Relaxed structures: Pd(001) on BaO-ended BaZrO3(001) (cubic perovskite structure)

The metal film is strained to fit the substrate, and the learned potential PET-MAD placed it. DFT then relaxed the substrate's upper half and the film's two nearest planes, with the rest of the film rigid.

The substrate's slab alone (8 Ba, 24 O and 8 Zr atoms), relaxed in r2SCAN+rVV10:
40
Lattice="8.3866 0 0 0 8.3866 0 0 0 25.4321" pbc="T T F"
O 2.096 0 5.5
O 6.29 0 5.5
O 0 2.097 5.503
Zr 2.097 2.097 5.516
O 4.193 2.097 5.503
Zr 6.29 2.097 5.516
O 2.096 4.193 5.5
O 6.29 4.193 5.5
O 0 6.29 5.503
Zr 2.097 6.29 5.516
O 4.193 6.29 5.503
Zr 6.29 6.29 5.516
Ba 0 0 7.491
Ba 4.193 0 7.491
O 2.097 2.097 7.491
O 6.29 2.097 7.491
Ba 0 4.193 7.491
Ba 4.193 4.193 7.491
O 2.097 6.29 7.491
O 6.29 6.29 7.491
O 2.097 0 9.643
O 6.29 0 9.643
O 0 2.095 9.643
O 4.193 2.095 9.643
O 2.097 4.193 9.643
O 6.29 4.193 9.643
O 0 6.289 9.643
O 4.193 6.288 9.643
Zr 2.095 2.1 9.671
Zr 6.288 2.1 9.671
Zr 2.095 6.294 9.671
Zr 6.288 6.294 9.671
Ba 4.186 0.018 11.556
Ba 8.38 0.018 11.556
Ba 4.186 4.212 11.556
Ba 8.38 4.212 11.556
O 2.103 2.08 11.696
O 6.296 2.08 11.696
O 2.103 6.274 11.696
O 6.296 6.274 11.696

The strained film alone (36 Pd atoms), relaxed in r2SCAN+rVV10:
36
Lattice="8.3866 0 0 0 8.3866 0 0 0 25.4321" pbc="T T F"
Pd 1.146 0.863 14.029
Pd 3.942 0.863 14.029
Pd 6.737 0.863 14.029
Pd 1.146 3.658 14.029
Pd 3.942 3.658 14.029
Pd 6.737 3.658 14.029
Pd 1.146 6.454 14.029
Pd 3.942 6.454 14.029
Pd 6.737 6.454 14.029
Pd 2.545 2.261 15.897
Pd 5.34 2.261 15.897
Pd 8.136 2.261 15.897
Pd 2.545 5.057 15.897
Pd 5.34 5.057 15.897
Pd 8.136 5.057 15.897
Pd 2.545 7.852 15.897
Pd 5.34 7.852 15.897
Pd 8.136 7.852 15.897
Pd 1.149 0.865 17.77
Pd 3.944 0.865 17.77
Pd 6.74 0.865 17.77
Pd 1.149 3.66 17.77
Pd 3.944 3.66 17.77
Pd 6.74 3.66 17.77
Pd 1.149 6.456 17.77
Pd 3.944 6.456 17.77
Pd 6.74 6.456 17.77
Pd 2.546 2.263 19.716
Pd 5.342 2.263 19.716
Pd 8.137 2.263 19.716
Pd 2.546 5.058 19.716
Pd 5.342 5.058 19.716
Pd 8.137 5.058 19.716
Pd 2.546 7.854 19.716
Pd 5.342 7.854 19.716
Pd 8.137 7.854 19.716
